Relaxed surfaces of LiSnGaO4 (P4122)

Miller indices refer to the conventional cell with roughly a = 6.0 Å, c = 8.3 Å. A slab's termination, or an adsorbate's site, needn't be the most stable one. Unless it was free, the lattice is the bulk crystal's, which may come from another functional.

A (110) slab (12 Ga, 12 Li, 48 O and 12 Sn atoms), relaxed in r2SCAN+rVV10:
84
Lattice="8.4036 0 0 0 8.4394 0 0 0 26.9391" pbc="T T F"
O 2.366 7.612 7.743
Li 0.063 3.54 7.779
O 0.199 0.534 7.956
Li 6.203 5.164 7.963
O 2.006 3.168 8.145
O 6.642 3.347 8.142
O 0.101 5.418 8.136
Ga 0.669 7.109 8.088
O 6.27 7.322 8.101
O 4.185 5.337 8.177
O 4.131 0.891 8.378
Sn 2.171 1.228 8.394
Sn 4.305 7.309 8.41
Ga 7.172 0.094 9.147
Ga 3.116 4.255 9.184
Sn 6.249 3.078 9.996
O 0.094 7.343 10.021
Sn 8.37 5.287 10.2
O 6.272 1.094 10.313
O 4.203 3.179 10.345
O 6.335 5.214 10.319
O 2.053 1.075 10.365
O 8.351 3.243 10.355
O 2.029 5.296 10.39
O 4.13 7.324 10.4
Li 4.22 0.854 10.498
Li 2.217 7.655 10.718
Ga 1.018 2.154 11.424
Ga 5.249 6.29 11.411
Li 6.341 0.92 12.234
O 6.237 3.14 12.221
Li 0 7.578 12.234
O 0.042 5.321 12.307
O 4.14 5.165 12.446
O 6.339 7.38 12.398
O 4.171 1.049 12.466
O 8.395 1.061 12.459
Sn 4.207 3.05 12.477
O 2.147 3.275 12.452
Sn 2.098 5.38 12.54
O 2.057 7.382 12.535
Ga 7.32 4.188 13.364
Ga 3.118 0.032 13.575
O 6.258 5.277 14.404
Sn 6.3 7.279 14.399
O 6.349 0.944 14.487
Sn 0.005 1.169 14.462
O 4.193 3.159 14.48
O 8.373 3.171 14.473
O 2.137 5.28 14.541
O 8.341 7.494 14.493
O 4.244 7.338 14.632
O 2.035 1.08 14.718
Li 2.14 3.3 14.705
Li 4.202 5.081 14.705
Ga 5.22 2.066 15.515
Ga 1.047 6.369 15.528
Li 6.419 5.004 16.221
Li 0.018 3.365 16.441
O 8.332 5.335 16.539
O 6.231 7.363 16.55
O 0.001 1.04 16.594
O 4.149 0.977 16.584
O 2.07 3.125 16.627
O 6.255 3.145 16.574
O 2.134 7.445 16.62
Sn 4.168 7.372 16.739
Sn 2.047 1.141 16.943
O 4.296 5.316 16.918
Ga 2.97 4.126 17.792
Ga 7.318 8.404 17.755
Sn 6.373 2.992 18.546
Sn 0.104 5.35 18.529
O 8.333 3.329 18.561
O 2.44 0.873 18.797
O 6.208 1.051 18.794
O 2.068 5.337 18.838
O 4.303 7.241 18.803
O 8.387 7.322 18.762
Ga 4.871 5.55 18.851
O 4.401 3.686 18.983
Li 2.001 7.495 18.976
Li 4.265 0.68 19.16
O 6.568 5.047 19.196

A (110) slab (12 Ga, 12 Li, 48 O and 12 Sn atoms), relaxed in r2SCAN+rVV10:
84
Lattice="8.4036 0 0 0 8.4394 0 0 0 27.0509" pbc="T T F"
O 6.29 1.153 8.016
O 0.013 7.287 8.016
O 2.117 1.026 8.236
O 8.323 3.305 8.22
O 6.384 5.135 8.22
O 4.186 7.413 8.236
Li 4.022 0.854 8.273
Li 2.28 7.586 8.273
Sn 6.299 3.08 8.354
Sn 0.004 5.36 8.354
O 4.35 3.046 8.454
O 1.953 5.393 8.454
Ga 7.353 0 8.827
Ga 1.206 2.17 9.13
Ga 5.097 6.269 9.13
O 8.307 1.025 10.23
O 6.4 7.415 10.23
O 6.288 3.097 10.422
O 2.091 3.271 10.432
O 4.212 5.168 10.432
O 0.015 5.343 10.422
O 4.245 1.051 10.511
Sn 4.133 3.04 10.455
Sn 2.17 5.399 10.455
O 2.058 7.389 10.511
Li 6.062 1.121 10.615
Li 0.24 7.319 10.615
Ga 3.151 0 11.473
Ga 7.353 4.22 11.474
Sn 0.021 1.167 12.321
Sn 6.282 7.272 12.321
O 6.369 0.943 12.476
O 0.029 3.134 12.46
O 4.177 3.141 12.48
O 2.126 5.298 12.48
O 6.274 5.305 12.46
O 8.337 7.497 12.476
O 2.036 1.071 12.588
Li 2.093 3.358 12.646
Li 4.21 5.081 12.646
O 4.267 7.368 12.588
Ga 5.252 2.11 13.525
Ga 1.05 6.33 13.525
Li 0.008 3.358 14.405
Li 6.295 5.081 14.405
O 0.065 1.071 14.463
O 6.238 7.368 14.463
O 4.136 0.943 14.575
O 2.072 3.134 14.591
O 6.328 3.141 14.571
O 4.231 5.305 14.591
O 8.378 5.298 14.571
O 2.167 7.497 14.575
Sn 2.08 1.167 14.73
Sn 4.223 7.272 14.73
Ga 7.353 0 15.578
Ga 3.151 4.22 15.577
Li 4.442 1.121 16.436
Li 1.86 7.319 16.436
O 6.259 1.051 16.54
O 0.043 7.389 16.54
Sn 6.371 3.04 16.596
O 4.217 3.097 16.629
O 0.01 3.271 16.619
O 6.292 5.168 16.619
O 2.086 5.343 16.629
Sn 8.335 5.399 16.596
O 2.198 1.025 16.821
O 4.105 7.415 16.821
Ga 0.895 2.17 17.921
Ga 5.407 6.269 17.921
Ga 3.151 0 18.224
O 6.155 3.046 18.597
O 0.148 5.393 18.597
Sn 4.206 3.08 18.697
Sn 2.097 5.36 18.697
Li 6.482 0.854 18.778
O 8.387 1.026 18.815
O 2.182 3.305 18.831
O 4.121 5.135 18.831
O 6.319 7.413 18.815
Li 8.224 7.586 18.778
O 4.215 1.153 19.035
O 2.088 7.287 19.035

A (112) slab (16 Ga, 16 Li, 64 O and 16 Sn atoms), relaxed in r2SCAN+rVV10:
112
Lattice="8.4394 0 0 0 11.9098 0 0 0 26.1919" pbc="T T F"
O 4.596 6.866 7.011
O 1.6 8.753 7.219
Li 8.162 9.149 7.212
O 1.012 5.931 7.28
O 5.359 9.608 7.318
Sn 2.673 6.929 7.493
Sn 5.381 7.964 8.519
O 7.404 8.009 8.501
O 7.396 11.125 8.521
O 7.182 2.188 8.586
O 3.158 2.25 8.625
Ga 8.299 6.403 8.616
O 3.283 11.167 8.637
O 7.095 5.061 8.678
O 3.256 5.297 8.695
Ga 2.25 9.587 8.703
Sn 5.382 10.971 8.685
Li 5.154 2.319 8.76
Li 5.15 5.178 8.897
Ga 2.359 3.824 8.975
Ga 8.094 0.76 9.095
O 3.333 8.106 9.064
Li 7.56 9.562 9.923
O 5.187 0.653 9.974
Sn 3.053 0.772 9.988
Sn 7.23 3.634 10.026
O 5.2 3.623 10.142
O 0.94 3.7 10.141
O 5.374 6.687 10.111
O 5.393 9.566 10.121
O 1.06 9.681 10.122
O 1.077 0.72 10.156
O 1.002 6.582 10.233
Li 3.505 6.593 10.393
O 7.346 2.184 11.464
Sn 1.168 8.209 11.481
Li 0.866 11.226 11.5
O 3.19 11.215 11.535
Ga 6.255 0.73 11.646
O 3.158 2.034 11.627
O 3.13 5.103 11.628
O 7.469 5.053 11.603
Ga 6.403 6.64 11.596
O 7.506 8.203 11.634
Ga 4.241 9.606 11.6
O 7.335 11.16 11.594
Ga 4.209 3.624 11.673
Sn 1.127 5.075 11.711
Li 0.835 2.049 11.788
O 3.136 8.163 11.763
O 1.07 6.696 12.987
O 0.929 9.601 13.037
Sn 7.263 9.731 13.014
O 1.058 0.629 13.077
Li 7.513 3.532 13.112
O 1.09 3.641 13.105
O 5.31 6.66 13.087
Li 3.293 6.769 13.08
O 5.278 9.672 13.115
Sn 3.043 0.57 13.178
O 5.149 0.7 13.155
O 5.289 3.605 13.205
O 7.356 2.138 14.429
Li 5.055 8.252 14.404
Sn 5.346 5.226 14.481
Ga 8.429 6.677 14.519
Ga 2.035 9.571 14.546
Ga 0.021 0.695 14.592
O 3.286 2.098 14.558
Ga 2.183 3.661 14.595
O 3.249 5.248 14.589
O 7.35 5.198 14.564
O 7.378 8.267 14.565
O 3.115 11.051 14.598
Sn 5.388 2.092 14.711
O 3.126 8.117 14.728
Li 5.085 10.985 14.692
O 7.41 10.996 14.657
Li 7.724 3.708 15.799
O 5.222 3.719 15.959
O 0.98 6.678 16.05
O 5.297 9.581 16.036
O 5.28 0.62 16.07
O 1.173 0.735 16.071
O 1.154 3.614 16.081
O 5.16 6.601 16.051
Sn 3.011 6.667 16.166
Sn 7.273 9.529 16.204
O 0.967 9.648 16.218
Li 3.34 0.739 16.269
O 7.553 2.195 17.128
Ga 3.875 9.541 17.097
Ga 6.579 6.477 17.217
Li 0.93 5.123 17.295
Li 0.934 7.982 17.432
Ga 6.469 0.714 17.489
O 7.476 5.004 17.497
O 2.875 5.24 17.514
Sn 1.162 11.239 17.507
Ga 4.079 3.899 17.576
O 2.962 8.113 17.606
O 7.378 8.051 17.567
O 7.503 11.044 17.555
Sn 1.161 2.337 17.672
O 3.185 2.292 17.691
O 3.177 11.086 17.671
Sn 6.893 3.372 18.699
O 1.14 0.693 18.873
O 5.232 4.37 18.912
Li 3.943 1.152 18.98
O 5.819 1.548 18.973
O 0.376 3.435 19.181

A (102) slab (12 Ga, 12 Li, 48 O and 12 Sn atoms), relaxed in r2SCAN+rVV10 with the first 36 atoms held:
84
Lattice="5.9675 0 0 0 14.5968 0 0 0 24.5868" pbc="T T F"
O 4.413 1.243 10.479
O 1.555 1.298 10.558
Li 1.183 4.838 10.576
O 1.555 8.378 10.594
Ga 1.531 10.28 10.598
Li 4.784 12.137 10.576
Ga 1.531 13.993 10.553
O 4.413 8.434 10.672
O 2.884 3.539 11.431
O 5.929 3.592 11.437
Sn 2.984 7.122 11.537
O 0.039 10.905 11.458
O 3.083 10.893 11.51
Li 0 7.015 11.612
Ga 4.436 0.606 12.271
Sn 1.314 2.398 12.293
Ga 4.436 4.191 12.316
O 1.515 6.009 12.305
O 4.453 6.023 12.326
Sn 4.653 9.697 12.293
O 1.515 13.385 12.281
O 4.453 13.371 12.261
Li 0 12.379 12.975
O 5.929 1.205 13.149
O 0.039 8.489 13.129
O 3.083 8.501 13.077
Sn 2.984 12.271 13.05
O 2.884 1.258 13.155
O 4.413 10.96 13.915
O 1.555 3.499 14.029
Ga 1.531 5.4 14.034
Li 4.784 7.257 14.011
Ga 1.531 9.114 13.988
O 1.555 11.015 13.993
Li 1.183 14.556 14.011
O 4.413 3.554 14.108
O 1.546 13.015 7.11
O 4.436 13.105 7.398
Ga 1.505 0.123 7.585
Li 0.109 3.046 7.695
O 0.028 1.116 7.822
O 2.967 8.109 7.875
O 5.822 8.295 7.854
O 3.007 1.088 8.045
Li 5.961 11.894 8.039
Sn 2.954 11.977 8.144
O 4.404 10.741 8.743
O 4.486 3.659 8.771
Sn 1.357 7.503 8.762
Ga 4.366 8.909 8.751
Sn 4.603 14.548 8.777
O 1.376 3.553 8.916
O 1.493 10.854 8.882
Ga 4.489 5.395 9.241
Sn 2.915 2.572 9.544
O 0.098 6.129 9.631
O 0.059 13.432 9.662
O 3.056 13.359 9.7
O 2.885 6.082 9.752
Li 5.921 2.542 9.852
O 0.073 6.004 14.923
O 3.082 6.035 14.866
O 2.939 13.213 14.891
O 0.025 13.261 14.892
Sn 2.92 2.231 15.03
Ga 4.482 14.121 15.321
O 1.587 1.003 15.678
Sn 1.374 12.063 15.738
Sn 4.673 4.77 15.769
O 1.545 8.545 15.758
Ga 4.349 10.48 15.796
O 4.461 1.171 15.875
O 4.457 8.655 15.917
Li 0.152 1.933 16.177
Sn 3.035 7.338 16.42
O 3.052 3.71 16.545
Li 0.049 7.289 16.458
O 2.798 11.048 16.693
O 5.907 11.034 16.652
O 0.094 3.722 16.807
Ga 1.579 4.656 17.062
Li 1.294 9.816 17.125
O 4.499 6.226 17.169
O 1.603 6.391 17.492

A (100) slab (8 Ga, 8 Li, 32 O and 8 Sn atoms), relaxed in r2SCAN+rVV10:
56
Lattice="5.9675 0 0 0 8.4036 0 0 0 26.2928" pbc="T T F"
O 4.118 6.066 7.08
Li 5.449 7.278 7.168
Li 4.265 4.064 7.271
O 3.076 2.284 7.558
O 5.626 0.194 8.496
O 0.042 3.765 8.48
Ga 4.073 1.2 8.657
Ga 1.742 3.043 8.652
Sn 3.146 6.353 8.723
O 2.671 8.288 8.676
O 3.082 4.355 8.955
O 1.516 6.333 10.028
Sn 1.075 8.375 9.999
Sn 4.808 4.15 10.131
O 1.542 1.968 10.201
O 4.536 6.237 10.189
O 4.398 2.128 10.277
O 2.841 0 11.525
O 5.903 0.003 11.612
O 0.131 4.133 11.615
O 3.153 4.112 11.626
Ga 1.619 5.219 11.606
Ga 4.392 7.364 11.71
Sn 2.958 2.044 11.789
Li 5.937 2.022 11.995
O 1.494 2.055 13.14
O 1.554 6.259 13.109
Li 1.254 8.331 13.112
O 4.414 2.057 13.184
Li 4.713 4.13 13.181
O 4.473 6.257 13.152
Li 0.031 6.224 14.298
Sn 3.009 6.246 14.504
Ga 1.576 3.162 14.583
Ga 4.349 1.017 14.687
O 0.065 4.205 14.681
O 2.814 8.314 14.666
O 5.836 8.335 14.678
O 3.127 4.202 14.768
O 1.569 6.33 16.016
O 1.431 2.035 16.104
O 4.426 6.17 16.092
Sn 1.159 8.352 16.162
O 4.451 2.131 16.265
Sn 4.892 4.173 16.294
O 2.885 0.153 17.338
Sn 2.822 2.151 17.57
O 3.296 4.086 17.617
Ga 1.894 5.401 17.635
Ga 4.226 7.245 17.641
O 0.341 4.396 17.797
O 5.926 7.967 17.813
O 2.891 6.486 18.735
Li 1.702 8.266 19.022
Li 0.518 3.076 19.124
O 1.85 1.864 19.212

A (210) slab (16 Ga, 16 Li, 64 O and 16 Sn atoms), relaxed in r2SCAN+rVV10:
112
Lattice="8.4036 0 0 0 13.3438 0 0 0 24.9486" pbc="T T F"
O 4.109 0.776 6.878
O 8.281 1.063 7.153
Li 3.874 10.215 7.219
O 5.757 9.622 7.476
O 6.252 3.181 7.589
O 2.22 9.584 7.639
Sn 4.291 2.546 7.734
O 2.27 2.884 7.757
Ga 8.145 2.699 7.937
O 0.079 4.541 8.143
Li 2.92 8.034 8.081
O 4.179 4.51 8.407
O 8.314 11.431 8.377
Ga 3.562 13.234 8.351
Sn 6.324 11.147 8.471
Sn 2.056 4.65 8.642
Ga 6.14 4.7 8.642
O 4.234 11.529 8.602
Li 5.818 8.234 8.742
Sn 8.375 0.109 8.886
Ga 1.124 10.059 8.928
O 2.128 6.603 9.04
Li 0.01 6.831 8.993
O 6.399 6.474 9.063
O 6.342 13.115 9.103
O 1.977 13.269 9.254
O 4.162 1.502 9.507
O 0.036 8.704 9.638
O 0.035 1.971 9.676
O 4.075 8.545 9.723
Li 1.992 2.089 10.052
O 6.102 4.148 10.43
O 6.177 10.624 10.446
Ga 5.32 0.471 10.531
O 2.099 4.033 10.531
Ga 3.09 7.221 10.545
Sn 4.109 10.428 10.504
O 2.094 10.735 10.492
Li 4.095 3.921 10.686
O 8.396 12.697 10.984
Sn 6.241 6.027 11.091
O 8.325 6.147 11.109
O 4.105 12.496 11.159
O 4.183 5.947 11.324
Sn 2.026 12.697 11.27
Li 8.325 1.653 11.574
Sn 8.355 8.244 11.576
O 2.073 1.288 11.821
O 6.269 1.328 11.791
Ga 0.968 4.714 11.803
O 6.306 7.95 11.771
Ga 7.316 11.384 11.782
O 1.984 7.951 11.856
Li 6.282 3.221 12.074
O 4.086 9.911 12.443
O 8.376 10.035 12.434
O 4.174 3.308 12.514
O 8.288 3.433 12.505
Li 2.08 10.122 12.875
O 6.186 5.393 13.093
Ga 5.17 8.63 13.146
O 6.275 12.055 13.128
Ga 3.114 1.959 13.167
O 2.104 5.393 13.178
O 2.067 12.016 13.158
Sn 4.154 5.1 13.372
Li 4.123 11.691 13.374
O 8.385 7.397 13.625
Sn 6.228 0.646 13.678
O 8.307 0.848 13.79
O 4.123 7.196 13.84
Sn 2.039 7.317 13.858
O 4.194 0.647 13.965
Li 8.296 9.422 14.263
Sn 8.311 2.915 14.444
Ga 7.292 6.122 14.403
O 6.301 9.311 14.418
Ga 1.119 12.873 14.418
O 6.296 2.609 14.456
O 1.975 2.72 14.502
O 1.9 9.196 14.519
Li 6.194 11.254 14.896
O 8.277 4.799 15.226
O 4.238 4.64 15.31
O 4.237 11.372 15.273
O 8.364 11.842 15.442
O 6.179 0.075 15.695
O 2.14 0.229 15.845
O 6.33 6.741 15.909
O 2.197 6.87 15.885
Ga 5.325 3.285 16.02
Li 4.211 6.513 15.955
Sn 4.173 13.234 16.063
Li 1.616 5.11 16.206
O 0.032 1.814 16.346
Ga 1.938 8.643 16.307
Sn 6.257 8.694 16.306
Sn 2.123 2.197 16.478
O 8.381 8.834 16.542
Ga 7.764 0.11 16.598
O 4.113 1.912 16.572
O 4.281 8.803 16.806
Li 7.121 5.31 16.867
Ga 3.944 10.644 17.012
O 6.471 10.46 17.192
Sn 0.089 10.798 17.215
O 6.422 3.76 17.31
O 2.05 10.163 17.36
O 1.555 3.722 17.473
Li 8.076 3.129 17.73
O 4.079 12.281 17.796
O 8.311 12.568 18.07

A (100) slab (12 Ga, 12 Li, 48 O and 12 Sn atoms), relaxed in r2SCAN+rVV10 with the first 34 atoms held:
84
Lattice="5.9675 0 0 0 8.4036 0 0 0 32.2604" pbc="T T F"
Li 1.183 0 13.146
Li 4.784 4.202 13.146
O 1.515 6.315 13.108
O 4.453 6.29 13.108
O 1.515 2.088 13.185
O 4.453 2.114 13.185
Li 0 6.303 14.33
Sn 2.984 6.303 14.461
Ga 4.436 1.05 14.678
Ga 1.531 3.151 14.678
O 0.039 4.215 14.661
O 3.083 4.25 14.701
O 2.884 8.356 14.701
O 5.929 8.391 14.661
O 4.413 6.255 16.031
O 1.555 6.351 16.031
Sn 1.314 0 16.13
Sn 4.653 4.202 16.13
O 1.555 2.053 16.23
O 4.413 2.149 16.23
O 2.884 0.048 17.559
O 5.929 0.013 17.599
O 0.039 4.189 17.599
O 3.083 4.154 17.559
Ga 1.531 5.252 17.583
Ga 4.436 7.353 17.583
Sn 2.984 2.101 17.8
Li 0 2.101 17.931
Li 1.183 0 19.114
Li 4.784 4.202 19.114
O 1.515 6.315 19.075
O 4.453 6.29 19.075
O 1.515 2.088 19.153
O 4.453 2.114 19.153
O 4.129 6.123 7.075
Li 5.46 7.338 7.179
Li 4.27 4.111 7.269
O 3.086 2.334 7.571
O 5.645 0.253 8.506
O 0.045 3.806 8.48
Ga 4.089 1.254 8.67
Ga 1.747 3.089 8.663
Sn 3.149 6.406 8.713
O 2.686 8.344 8.685
O 3.082 4.41 8.949
Sn 1.095 0.028 10.013
O 1.529 6.389 10.034
Sn 4.806 4.2 10.125
O 1.551 2.026 10.224
O 4.548 6.288 10.17
O 4.399 2.183 10.289
O 2.845 0.058 11.533
O 5.903 0.061 11.61
O 0.136 4.181 11.604
O 3.153 4.165 11.625
Ga 1.619 5.269 11.606
Ga 4.395 7.42 11.682
Sn 2.97 2.102 11.821
Li 5.963 2.088 11.991
Li 0.005 6.289 20.27
Sn 2.997 6.304 20.44
Ga 1.572 3.218 20.578
O 2.814 8.367 20.635
Ga 4.348 1.067 20.655
O 0.065 4.263 20.65
O 3.122 4.26 20.728
O 5.832 8.383 20.656
O 4.417 6.228 22.037
O 1.568 6.385 21.971
O 1.42 2.086 22.09
Sn 1.161 8.402 22.135
O 4.438 2.187 22.227
Sn 4.872 4.23 22.248
O 2.886 0.208 23.311
Sn 2.819 2.204 23.547
O 3.281 4.142 23.576
Ga 1.879 5.456 23.591
Ga 4.22 7.291 23.597
O 0.323 4.455 23.755
O 5.923 8.008 23.78
O 2.881 6.536 24.69
Li 1.698 8.313 24.992
Li 0.508 3.137 25.081
O 1.839 1.921 25.185
